Relaxed structures from a DFT study of the asymmetric 54.0° grain boundary (-2 -11 8)/(-4 -1 2) (Σ63) in L12 Al3Sc

They can include metastable forms and reference structures, such as a clean host or a free molecule. Learned potentials proposed many of the starting structures, and made any amorphous part.

A form of the boundary (324 Al and 108 Sc atoms), relaxed in r2SCAN:
432
Lattice="15.2907 0 -0.0072 7.6453 15.0152 0.0013 -0.9108 2.4682 33.1033" pbc="T T T"
Al 0 0 0
Al 6.005 10.292 0.111
Sc 13.637 10.301 0.194
Al 4.375 5.55 0.3
Al 12.023 5.566 0.273
Sc 10.384 0.848 0.388
Al 2.724 0.822 0.477
Al 8.719 11.124 0.611
Al 16.375 11.125 0.595
Al 7.105 6.387 0.717
Sc 14.75 6.398 0.769
Al 5.459 1.652 0.911
Al 13.121 1.675 0.862
Sc 19.111 11.97 1
Al 11.458 11.954 1.094
Al 9.83 7.225 1.152
Al 17.474 7.239 1.193
Al 8.192 2.491 1.308
Sc 15.845 2.501 1.35
Al 6.557 12.802 1.47
Al 14.18 12.783 1.525
Sc 4.911 8.065 1.598
Al 12.567 8.077 1.674
Al 3.28 3.324 1.807
Al 10.925 3.337 1.755
Al 16.92 13.636 1.914
Sc 9.272 13.631 1.974
Al 7.641 8.893 2.05
Al 15.278 8.91 2.108
Sc 6.006 4.159 2.229
Al 13.673 4.182 2.231
Al 19.671 14.475 2.335
Sc 10.362 9.718 2.537
Al 18.025 9.741 2.516
Al 12.002 14.426 2.458
Al 8.743 4.992 2.6
Al 16.382 5.003 2.706
Sc 7.085 0.255 2.845
Al 14.762 0.304 2.862
Al 5.497 10.58 2.895
Sc 11.475 5.847 3.08
Al 3.832 5.854 3.139
Al 13.087 10.566 3.078
Al 9.833 1.113 3.228
Al 2.164 1.098 3.352
Sc 15.825 11.393 3.43
Al 6.522 6.68 3.534
Al 8.203 11.406 3.478
Al 14.205 6.684 3.595
Al 4.905 1.908 3.749
Sc 12.578 1.97 3.684
Al 18.561 12.273 3.793
Al 9.264 7.487 3.95
Sc 16.922 7.522 3.993
Al 10.928 12.197 3.962
Al 7.639 2.734 4.146
Al 15.292 2.814 4.224
Sc 21.317 13.099 4.3
Al 13.642 13.012 4.434
Al 4.361 8.341 4.488
Al 12.02 8.346 4.521
Sc 2.757 3.619 4.622
Al 10.396 3.626 4.564
Al 16.345 13.891 4.763
Sc 7.105 9.15 4.89
Al 8.704 13.889 4.85
Al 5.453 4.44 5.038
Al 14.738 9.192 5.023
Al 13.143 4.493 5.054
Al 19.128 14.768 5.117
Sc 8.155 5.227 5.346
Al 9.825 9.963 5.338
Al 17.532 9.999 5.344
Sc 11.437 14.693 5.342
Al 20.189 10.849 5.497
Al 15.901 5.303 5.55
Al 6.566 0.512 5.735
Al 14.183 0.619 5.742
Al 10.882 6.144 5.89
Al 3.297 6.176 6.037
Sc 9.325 1.403 6.068
Al 1.524 1.475 6.183
Sc 12.547 10.742 6.158
Sc 13.707 6.924 6.448
Al 15.334 11.616 6.383
Al 12.051 2.323 6.453
Al 5.901 6.996 6.457
Al 7.475 11.506 6.547
Al 4.417 2.217 6.568
Sc 18.004 12.563 6.568
Al 8.71 7.62 6.731
Al 10.18 12.369 6.705
Al 16.536 7.883 6.811
Al 7.154 2.976 7.045
Al 20.744 13.184 7.174
Al 13.378 13.293 7.233
Sc 14.668 3.316 7.301
Al 2.235 3.863 7.441
Al 9.778 3.998 7.415
Sc 8.101 14.187 7.71
Al 15.91 14.241 7.692
Al 12.292 4.953 7.764
Al 18.735 15.142 7.837
Sc 5.002 4.68 7.882
Al 19.655 10.575 7.938
Al 7.674 5.472 7.997
Al 10.739 15.298 8.005
Al 6.597 9.044 8.111
Sc 9.395 9.911 8.101
Al 17.083 10.071 8.075
Al 14.364 9.05 8.222
Al 16.159 5.931 8.426
Al 11.642 7.933 8.542
Sc 5.99 0.798 8.716
Sc 3.773 7.807 8.764
Al 8.807 1.806 9.105
Sc 11.537 2.69 9.124
Sc 11.467 12.934 9.144
Al 3.773 2.634 9.209
Al 19.109 12.886 9.217
Al 1.169 1.937 9.26
Al 8.889 7.286 9.385
Al 16.514 12.224 9.402
Al 13.836 1.101 9.649
Al 13.775 11.344 9.609
Al 8.892 12.117 9.628
Sc 13.7 6.271 9.837
Al 6.093 6.444 9.815
Sc 6.193 11.372 9.876
Al 3.18 5.32 10.164
Al 11 5.348 10.194
Al 11.096 10.412 10.277
Al 18.651 10.385 10.387
Al 18.583 15.343 10.449
Al 15.877 4.456 10.592
Sc 8.245 4.587 10.625
Al 11.098 15.376 10.567
Al 8.287 9.621 10.727
Sc 15.91 9.632 10.716
Al 15.883 14.585 10.652
Sc 8.328 14.543 10.86
Al 5.519 3.664 11.042
Al 13.244 3.696 11.111
Al 5.537 8.769 11.119
Al 13.244 8.769 11.107
Al 13.254 13.814 11.171
Al 20.856 13.79 11.224
Sc 10.533 7.908 11.538
Al 10.403 2.894 11.62
Al 18.09 7.874 11.552
Sc 2.744 2.884 11.769
Al 10.484 12.894 11.756
Sc 18.109 12.898 11.779
Al 7.655 2.023 11.882
Al 7.737 7.1 12.027
Al 15.376 7.082 12.015
Al 15.366 12.12 12.042
Al 15.353 2.045 12.059
Al 7.727 12.092 12.166
Al 5.045 1.268 12.544
Sc 12.649 1.251 12.509
Sc 4.988 6.228 12.482
Al 12.646 6.229 12.484
Sc 12.684 11.253 12.507
Al 5.021 11.25 12.561
Al 2.254 5.416 12.937
Al 9.899 5.425 12.912
Al 9.939 10.402 12.972
Al 17.545 10.402 12.99
Al 17.528 15.429 12.991
Al 9.9 15.419 13.068
Al 7.181 4.585 13.353
Sc 14.831 4.572 13.372
Sc 7.187 9.578 13.414
Al 14.825 9.579 13.395
Sc 14.839 14.584 13.442
Al 7.179 14.588 13.476
Al 12.089 3.752 13.821
Al 4.447 8.743 13.809
Al 12.115 8.743 13.834
Al 4.455 3.744 13.853
Al 12.12 13.764 13.883
Al 19.763 13.764 13.905
Al 1.705 2.919 14.341
Sc 9.343 2.917 14.268
Al 9.381 7.918 14.278
Sc 17.014 7.914 14.291
Sc 9.379 12.92 14.371
Al 16.998 12.925 14.359
Al 6.631 2.076 14.729
Al 6.637 7.077 14.723
Al 14.279 7.086 14.713
Al 14.272 2.076 14.75
Al 6.639 12.076 14.795
Al 14.285 12.079 14.771
Sc 3.902 1.249 15.242
Al 11.55 1.249 15.19
Al 3.908 6.248 15.181
Sc 11.545 6.251 15.18
Al 11.567 11.242 15.22
Sc 19.195 11.244 15.214
Al 8.814 5.423 15.608
Al 16.465 5.422 15.627
Al 8.834 10.406 15.666
Al 16.463 10.41 15.671
Al 8.818 15.412 15.701
Al 16.456 15.427 15.652
Sc 6.097 4.575 16.063
Al 13.729 4.58 16.057
Al 6.091 9.575 16.105
Sc 13.737 9.58 16.108
Al 13.733 14.581 16.118
Sc 21.381 14.579 16.125
Al 3.364 3.749 16.541
Al 10.995 3.749 16.502
Al 11.005 8.747 16.545
Al 18.65 8.747 16.545
Al 11.031 13.734 16.595
Al 18.661 13.734 16.556
Sc 0.644 2.904 16.973
Al 8.292 2.903 16.979
Sc 8.289 7.904 16.989
Al 15.934 7.909 16.993
Al 8.296 12.903 17.04
Sc 15.928 12.909 17.034
Al 5.569 2.056 17.445
Al 13.207 2.072 17.397
Al 5.562 7.073 17.427
Al 13.191 7.077 17.431
Al 5.56 12.061 17.47
Al 13.211 12.06 17.49
Sc 2.831 6.24 17.884
Al 10.458 6.242 17.877
Sc 10.481 11.232 17.918
Al 18.117 11.235 17.917
Al 10.475 16.235 17.907
Sc 18.123 16.234 17.855
Al 7.741 5.404 18.326
Al 15.386 5.407 18.302
Al 7.753 15.408 18.347
Al 7.746 10.398 18.384
Al 15.388 10.406 18.374
Al 15.394 15.407 18.368
Al 5.027 4.558 18.739
Sc 12.646 4.564 18.726
Sc 5.012 9.569 18.806
Al 12.644 9.566 18.82
Sc 12.682 14.566 18.829
Al 20.32 14.564 18.756
Al 2.263 3.72 19.192
Al 9.905 3.719 19.215
Al 17.571 13.739 19.244
Al 9.91 8.74 19.263
Al 17.578 8.74 19.288
Al 9.936 13.732 19.276
Al 14.846 2.896 19.621
Sc 7.186 2.9 19.655
Al 7.2 7.905 19.703
Sc 14.838 7.905 19.683
Sc 7.194 12.912 19.726
Al 14.845 12.898 19.745
Al 12.126 2.064 20.029
Al 4.497 2.055 20.106
Al 4.48 7.081 20.108
Al 12.087 7.081 20.125
Al 12.126 12.059 20.185
Al 19.771 12.067 20.161
Al 17.004 6.234 20.536
Sc 9.341 6.23 20.591
Al 9.379 11.255 20.613
Sc 17.037 11.256 20.615
Sc 9.376 16.232 20.589
Al 16.98 16.215 20.554
Al 14.298 5.392 20.931
Al 6.672 15.439 21.039
Al 6.659 5.363 21.056
Al 6.649 10.401 21.082
Al 14.289 10.383 21.07
Al 14.37 15.461 21.216
Sc 3.917 4.586 21.319
Al 11.541 4.59 21.342
Sc 19.281 14.599 21.328
Al 3.935 9.609 21.546
Al 11.622 14.59 21.477
Sc 11.492 9.575 21.559
Al 1.169 3.694 21.873
Al 8.771 3.67 21.927
Al 8.781 8.714 21.991
Al 16.488 8.715 21.979
Al 8.781 13.788 21.987
Al 16.506 13.82 22.056
Sc 13.697 2.94 22.237
Al 6.142 2.898 22.445
Sc 6.115 7.851 22.381
Al 13.738 7.862 22.37
Al 10.928 2.107 22.53
Sc 13.78 12.896 22.473
Al 6.148 13.027 22.506
Al 3.442 2.14 22.649
Al 3.374 7.099 22.71
Al 10.929 7.071 22.821
Al 11.025 12.136 22.903
Al 18.845 12.164 22.934
Sc 15.832 6.111 23.222
Al 15.932 11.039 23.283
Sc 8.325 11.212 23.261
Al 8.189 16.382 23.449
Al 13.133 5.366 23.469
Al 8.25 6.139 23.488
Al 5.511 5.259 23.695
Al 13.136 10.197 23.713
Al 20.857 15.546 23.837
Al 2.916 4.597 23.881
Al 18.252 14.849 23.888
Sc 10.559 4.549 23.953
Sc 10.488 14.794 23.973
Al 13.218 15.677 23.992
Sc 18.253 9.676 24.333
Sc 16.035 16.685 24.381
Al 10.383 9.551 24.555
Al 5.866 11.552 24.671
Al 7.661 8.433 24.876
Al 4.942 7.413 25.023
Sc 12.63 7.572 24.996
Al 15.428 8.439 24.986
Al 11.286 2.185 25.093
Al 14.351 12.011 25.1
Al 2.371 6.908 25.159
Sc 17.024 12.804 25.216
Al 3.29 2.341 25.26
Al 9.733 12.531 25.333
Al 6.115 3.242 25.406
Sc 13.924 3.297 25.388
Al 12.247 13.485 25.682
Al 19.79 13.621 25.656
Sc 7.357 14.167 25.796
Al 8.647 4.19 25.864
Al 1.281 4.3 25.923
Al 14.871 14.508 26.053
Al 5.489 9.601 26.286
Al 11.845 5.114 26.393
Al 13.315 9.864 26.367
Sc 4.021 4.92 26.53
Al 14.55 5.978 26.55
Al 17.608 15.266 26.53
Al 16.125 10.487 26.64
Sc 8.318 10.56 26.649
Al 9.974 15.16 26.645
Al 6.691 5.867 26.715
Sc 9.478 6.742 26.939
Al 20.501 16.009 26.914
Sc 12.7 16.081 27.029
Al 18.729 11.307 27.06
Al 11.143 11.34 27.207
Al 7.843 16.865 27.355
Al 15.459 16.972 27.362
Al 6.125 12.18 27.547
Al 1.836 6.634 27.6
Sc 10.588 2.79 27.755
Al 4.493 7.484 27.754
Al 12.2 7.52 27.759
Sc 13.871 12.257 27.751
Al 2.897 2.715 27.98
Al 8.882 12.99 28.044
Al 7.287 8.292 28.075
Al 16.572 13.044 28.06
Al 13.321 3.595 28.247
Sc 14.92 8.333 28.208
Al 5.68 3.592 28.334
Al 11.629 13.857 28.533
Sc 19.268 13.865 28.476
Al 10.005 9.137 28.576
Al 17.664 9.142 28.61
Al 8.383 4.472 28.663
Sc 0.709 4.384 28.797
Al 6.734 14.67 28.873
Al 14.386 14.749 28.951
Al 11.097 5.286 29.136
Sc 5.103 9.961 29.104
Al 12.761 9.997 29.147
Al 3.464 5.21 29.305
Al 17.12 15.575 29.348
Sc 9.447 15.513 29.413
Al 7.82 10.799 29.503
Al 13.822 6.077 29.62
Al 15.503 10.803 29.564
Sc 6.2 6.091 29.668
Al 19.861 16.385 29.746
Al 12.192 16.37 29.869
Al 8.938 6.917 30.02
Sc 10.55 11.636 30.018
Al 18.193 11.629 29.959
Al 16.528 6.903 30.202
Al 7.263 17.179 30.235
Sc 14.94 17.228 30.252
Al 5.643 12.481 30.392
Al 13.282 12.491 30.497
Al 10.023 3.057 30.639
Al 4 7.742 30.582
Sc 11.663 7.766 30.56
Al 2.354 3.008 30.762
Al 8.352 13.301 30.866
Sc 16.019 13.325 30.869
Al 6.747 8.574 30.99
Al 14.384 8.59 31.047
Sc 12.753 3.852 31.124
Al 5.105 3.848 31.183
Al 11.101 14.147 31.343
Al 18.746 14.159 31.29
Al 9.458 9.406 31.424
Sc 17.114 9.419 31.499
Al 7.846 4.701 31.572
Al 15.468 4.681 31.627
Sc 6.18 14.982 31.748
Al 13.833 14.993 31.79
Al 4.551 10.244 31.905
Al 12.195 10.258 31.945
Al 10.567 5.529 32.004
Sc 2.914 5.514 32.097
Al 8.904 15.808 32.235
Al 16.566 15.831 32.186
Sc 7.275 11.086 32.329
Al 14.92 11.097 32.381
Al 5.65 6.358 32.503
Al 13.306 6.36 32.486
Al 19.301 16.661 32.621
Sc 11.641 16.635 32.709
Al 10.002 11.918 32.825
Al 17.65 11.933 32.797
Sc 8.388 7.182 32.904
Al 16.02 7.191 32.986
Al 6.735 2.468 33.096

A form of the boundary (306 Al and 102 Sc atoms), relaxed in r2SCAN:
408
Lattice="15.2907 0 -0.0072 7.6453 15.0152 -0.0061 4.8911 2.2717 31.1233" pbc="T T T"
Sc 3.823 7.508 0
Al 11.468 7.508 0
Al 2.195 2.783 0.133
Al 9.823 2.788 0.121
Sc 8.193 13.065 0.302
Al 15.833 13.06 0.324
Al 6.559 8.342 0.44
Al 14.199 8.343 0.462
Sc 4.929 3.617 0.558
Al 12.546 3.618 0.586
Al 10.936 13.898 0.746
Al 18.552 13.898 0.755
Sc 9.29 9.176 0.879
Al 16.927 9.176 0.916
Al 7.651 4.457 1.012
Al 15.29 4.452 1.036
Sc 13.656 14.73 1.2
Al 21.281 14.738 1.18
Al 12.02 10.008 1.367
Al 19.656 10.012 1.36
Sc 10.365 5.3 1.481
Al 18.03 5.285 1.476
Al 8.73 0.545 1.639
Al 1.101 0.558 1.619
Al 7.109 10.844 1.799
Sc 14.747 10.822 1.848
Al 5.474 6.121 1.913
Al 13.099 6.123 1.931
Al 3.834 1.393 2.068
Sc 11.449 1.383 2.087
Al 9.859 11.671 2.216
Al 17.467 11.665 2.303
Al 8.204 6.981 2.39
Sc 15.836 6.962 2.379
Al 6.555 2.228 2.511
Al 14.194 2.228 2.5
Sc 20.196 12.501 2.693
Al 18.581 7.784 2.829
Al 12.573 12.504 2.751
Al 10.902 7.814 2.853
Al 9.274 3.067 2.97
Sc 16.947 3.058 2.957
Al 7.635 13.355 3.098
Al 15.29 13.317 3.176
Sc 6.018 8.623 3.256
Al 13.657 8.61 3.324
Al 4.384 3.892 3.383
Al 11.992 3.899 3.393
Al 18 14.138 3.607
Sc 10.379 14.185 3.57
Sc 7.109 4.756 3.846
Al 16.385 9.431 3.819
Al 8.744 9.477 3.77
Al 14.751 4.737 3.85
Al 13.088 14.996 4.043
Al 20.702 15.007 4
Sc 11.489 10.279 4.231
Al 19.146 10.284 4.244
Al 9.814 5.599 4.31
Al 17.495 5.56 4.286
Sc 8.168 0.84 4.447
Al 15.847 0.852 4.415
Al 4.962 6.394 4.732
Sc 12.532 6.398 4.749
Al 6.595 11.096 4.655
Al 14.2 11.078 4.726
Al 3.264 1.65 4.944
Al 10.88 1.643 4.934
Al 9.249 11.943 4.897
Al 15.315 7.182 5.249
Sc 16.908 11.9 5.226
Al 5.991 2.547 5.308
Sc 13.636 2.511 5.293
Al 7.7 7.33 5.272
Sc 18.086 7.985 5.637
Al 19.649 12.734 5.627
Al 16.415 3.363 5.738
Al 11.898 12.714 5.721
Al 8.745 3.386 5.783
Al 10.288 8.206 5.835
Al 14.622 13.566 5.936
Sc 22.333 13.71 5.853
Al 5.605 8.855 6.116
Al 11.429 4.128 6.178
Sc 3.836 4.15 6.198
Al 13.147 8.83 6.199
Al 17.51 14.408 6.374
Al 9.81 14.385 6.489
Al 14.177 4.987 6.636
Al 6.591 5.067 6.713
Al 15.932 9.514 6.713
Sc 12.557 15.309 6.85
Al 20.142 15.304 6.807
Al 15.309 1.28 7.121
Al 7.551 1.397 7.146
Al 17.028 5.848 7.123
Al 18.785 10.372 7.117
Sc 9.317 5.925 7.152
Al 10.844 10.441 7.386
Al 21.302 11.239 7.414
Al 8.564 11.904 7.379
Al 12.078 6.557 7.517
Al 4.428 6.541 7.558
Sc 13.727 11.273 7.589
Sc 10.26 1.739 7.845
Al 2.653 1.712 7.909
Sc 8.015 9.207 8.148
Al 13.091 2.806 8.196
Al 5.589 2.941 8.162
Sc 14.844 7.225 8.252
Al 16.775 11.449 8.446
Sc 15.891 3.761 8.493
Al 8.213 3.873 8.592
Sc 15.628 14.156 8.569
Al 23.34 14.264 8.623
Al 20.857 13.551 8.682
Al 10.975 4.261 8.837
Al 20.555 8.744 8.81
Al 12.661 8.822 8.93
Al 18.306 13.684 8.941
Sc 17.757 8.202 9.076
Al 12.927 13.594 9.081
Al 3.408 4.104 9.156
Al 10.153 7.827 9.238
Al 7.287 6.747 9.439
Sc 10.267 12.819 9.356
Al 7.43 1.749 9.835
Al 7.422 11.823 9.812
Al 14.895 1.664 9.858
Al 12.259 0.996 10.097
Sc 19.769 11.223 10.055
Al 14.851 11.996 10.079
Sc 4.581 1.146 10.189
Al 4.636 6.312 10.198
Al 12.305 11.147 10.223
Sc 12.279 6.242 10.281
Al 16.899 5.603 10.447
Al 9.572 10.237 10.562
Al 9.445 5.327 10.667
Al 9.543 15.274 10.665
Al 17.245 15.403 10.679
Al 14.404 4.383 10.927
Al 17.151 10.298 10.855
Al 6.822 9.404 10.986
Sc 6.705 4.384 11.055
Sc 14.42 9.441 11.114
Sc 22.128 14.346 11.214
Al 14.463 14.451 11.19
Al 11.676 3.601 11.414
Al 19.369 8.699 11.486
Al 11.713 8.658 11.59
Al 11.752 13.645 11.603
Al 19.406 13.659 11.583
Al 4.098 3.586 11.697
Al 9.003 2.821 11.915
Sc 16.651 2.844 11.86
Al 16.635 7.854 11.897
Sc 8.998 7.795 11.978
Al 9.035 12.769 12.01
Sc 16.695 12.849 12.017
Al 13.898 1.941 12.402
Al 6.268 6.972 12.375
Al 13.938 6.98 12.424
Al 21.549 11.903 12.408
Al 6.254 1.95 12.454
Al 13.9 11.968 12.568
Sc 18.805 6.174 12.85
Al 3.511 1.13 12.884
Sc 11.187 1.143 12.905
Al 11.163 6.145 12.89
Sc 11.166 11.122 12.904
Al 18.841 11.165 12.876
Al 16.082 5.31 13.249
Al 8.407 5.297 13.312
Al 8.44 10.292 13.297
Al 23.757 15.311 13.332
Al 16.072 10.334 13.379
Al 16.105 15.319 13.355
Sc 13.357 4.47 13.691
Al 5.707 4.486 13.777
Al 13.356 9.475 13.808
Sc 21.016 9.463 13.752
Sc 13.364 14.496 13.836
Al 21.011 14.469 13.801
Al 10.613 3.647 14.177
Al 18.239 3.655 14.207
Al 10.619 8.633 14.248
Al 18.276 8.659 14.181
Al 10.636 13.635 14.25
Al 18.288 13.651 14.244
Al 15.555 2.805 14.611
Sc 15.555 7.812 14.638
Sc 7.885 2.802 14.673
Al 7.898 7.808 14.67
Al 15.557 12.819 14.72
Sc 23.202 12.792 14.672
Al 5.148 1.983 15.118
Al 12.823 1.976 15.078
Al 12.814 6.97 15.089
Al 20.456 6.987 15.099
Al 20.473 11.963 15.126
Al 12.813 11.976 15.174
Al 17.731 6.154 15.526
Sc 25.374 16.148 15.55
Sc 10.062 6.132 15.551
Al 10.096 11.133 15.584
Sc 17.765 11.154 15.559
Al 17.729 16.148 15.557
Al 15.014 5.311 15.936
Al 7.354 5.324 15.984
Al 7.371 10.3 16.011
Al 15.013 10.317 16.021
Al 15.004 15.311 16.032
Al 22.679 15.304 15.992
Sc 4.625 4.494 16.438
Al 12.27 4.468 16.39
Al 19.929 9.479 16.44
Sc 19.942 14.485 16.437
Sc 12.272 9.475 16.472
Al 12.272 14.482 16.499
Al 9.539 3.636 16.866
Al 17.191 3.652 16.86
Al 9.551 8.628 16.929
Al 17.208 8.654 16.862
Al 9.588 13.632 16.903
Al 17.214 13.64 16.933
Al 6.816 2.817 17.309
Sc 14.463 2.791 17.274
Al 14.472 7.812 17.302
Al 22.12 12.801 17.333
Sc 6.811 7.824 17.358
Sc 14.47 12.817 17.419
Al 11.755 6.953 17.731
Al 4.07 1.976 17.778
Al 11.722 1.967 17.755
Al 19.387 6.995 17.813
Al 19.42 11.99 17.798
Al 11.745 11.976 17.861
Al 8.986 6.122 18.234
Sc 16.661 6.165 18.206
Al 16.664 11.142 18.22
Sc 16.64 16.143 18.205
Al 24.316 16.157 18.226
Sc 9.022 11.113 18.26
Al 13.927 5.319 18.542
Al 6.278 5.384 18.701
Al 13.889 10.307 18.686
Al 21.559 10.314 18.734
Al 13.929 15.346 18.708
Al 21.573 15.337 18.656
Sc 11.133 4.438 19.093
Al 18.793 4.518 19.1
Sc 18.829 9.492 19.132
Al 11.192 9.433 19.213
Al 18.824 14.466 19.195
Sc 11.176 14.443 19.25
Al 23.729 13.7 19.413
Al 8.421 3.628 19.527
Al 16.075 3.642 19.507
Al 16.114 8.629 19.52
Al 8.458 8.588 19.624
Al 16.151 13.686 19.695
Al 13.365 2.836 19.92
Sc 5.699 2.941 19.896
Sc 13.407 7.846 19.996
Al 21.005 7.883 20.124
Sc 21.122 12.903 20.055
Al 13.423 12.904 20.183
Al 10.676 6.989 20.255
Al 10.582 1.884 20.431
Al 18.284 2.013 20.444
Al 18.382 11.96 20.443
Al 18.255 7.05 20.548
Al 10.928 11.684 20.663
Sc 15.548 11.045 20.829
Al 15.522 6.14 20.887
Al 23.191 10.975 20.912
Sc 23.246 16.141 20.921
Al 12.976 5.291 21.031
Al 15.568 16.291 21.013
Sc 8.058 6.064 21.055
Al 20.405 5.463 21.297
Al 20.397 15.537 21.275
Al 12.932 15.623 21.252
Al 20.54 10.54 21.671
Sc 17.56 4.468 21.754
Al 17.674 9.46 21.872
Al 14.9 3.693 22.029
Sc 10.07 9.085 22.034
Al 24.419 13.183 21.954
Al 9.522 3.603 22.169
Al 15.166 8.465 22.18
Al 7.272 8.543 22.3
Al 16.853 13.026 22.273
Al 6.971 3.736 22.428
Al 4.487 3.023 22.487
Sc 12.199 3.13 22.541
Al 19.614 13.414 22.518
Sc 11.936 13.526 22.617
Al 11.052 5.838 22.663
Sc 12.983 10.062 22.858
Al 22.238 14.346 22.948
Al 14.737 14.481 22.914
Sc 19.812 8.08 22.962
Al 25.175 15.575 23.201
Sc 17.567 15.548 23.265
Sc 14.1 6.014 23.521
Al 15.75 10.73 23.593
Al 23.399 10.746 23.552
Al 19.263 5.383 23.731
Al 6.525 6.048 23.696
Al 16.984 6.846 23.724
Al 9.042 6.915 23.993
Al 10.799 11.439 23.987
Sc 18.51 11.362 23.958
Al 20.276 15.89 23.964
Al 12.518 16.007 23.989
Al 7.686 1.982 24.303
Sc 15.271 1.978 24.26
Al 11.895 7.773 24.397
Al 21.236 12.22 24.397
Al 13.65 12.3 24.474
Al 18.017 2.902 24.621
Al 10.317 2.879 24.736
Al 14.68 8.457 24.911
Sc 23.991 13.137 24.912
Al 16.398 13.159 24.932
Al 22.222 8.432 24.994
Al 13.205 3.721 25.174
Sc 5.494 3.577 25.257
Al 17.539 9.081 25.275
Al 19.082 13.901 25.327
Al 15.929 4.573 25.389
Al 11.412 13.924 25.372
Al 8.178 4.552 25.483
Sc 9.741 9.301 25.473
Al 20.127 9.957 25.838
Al 21.836 14.739 25.802
Sc 14.191 14.776 25.817
Sc 10.919 5.386 25.884
Al 12.512 10.105 25.861
Al 18.578 5.344 26.213
Al 16.947 15.644 26.176
Al 24.563 15.637 26.165
Al 13.627 6.209 26.384
Sc 15.295 10.889 26.361
Al 22.865 10.893 26.378
Al 21.233 6.19 26.455
Al 11.98 16.435 26.695
Sc 19.659 16.446 26.663
Al 10.332 11.727 26.824
Al 18.013 11.688 26.8
Al 8.681 7.003 26.866
Sc 16.338 7.007 26.879
Al 7.125 2.28 27.11
Al 14.739 2.291 27.067
Al 19.083 7.81 27.34
Al 11.442 7.856 27.291
Al 13.076 12.549 27.26
Sc 20.718 12.531 27.264
Al 9.827 3.149 27.502
Sc 17.448 3.102 27.539
Al 15.835 13.388 27.717
Al 23.443 13.395 27.726
Al 14.17 8.677 27.786
Al 12.537 3.97 27.934
Sc 21.809 8.664 27.854
Al 20.192 3.932 28.012
Al 18.553 14.22 28.14
Sc 10.88 14.229 28.153
Al 9.246 9.503 28.281
Al 16.925 9.473 28.257
Sc 7.631 4.786 28.417
Al 15.254 4.783 28.359
Al 13.633 15.059 28.61
Al 21.272 15.059 28.599
Sc 11.991 10.325 28.731
Al 19.623 10.306 28.72
Al 10.36 5.622 28.807
Al 17.968 5.616 28.894
Sc 16.378 15.903 29.023
Al 23.993 15.894 29.042
Al 14.728 11.164 29.179
Al 22.353 11.166 29.197
Al 20.718 6.443 29.311
Sc 13.08 6.465 29.262
Al 19.097 16.741 29.471
Al 26.726 16.729 29.491
Al 9.797 12.002 29.634
Sc 17.462 11.987 29.628
Al 15.808 7.279 29.743
Al 8.171 7.275 29.75
Al 6.546 2.549 29.93
Sc 14.171 2.557 29.91
Al 12.538 12.835 30.074
Al 20.176 12.829 30.098
Al 10.9 8.111 30.194
Sc 18.537 8.111 30.231
Al 9.275 3.389 30.355
Al 16.891 3.389 30.364
Al 15.281 13.669 30.523
Al 13.628 8.943 30.648
Sc 22.898 13.67 30.551
Al 21.268 8.945 30.67
Al 11.995 4.227 30.786
Sc 19.634 4.222 30.808
Al 18.004 14.498 30.989
Al 25.632 14.504 30.977
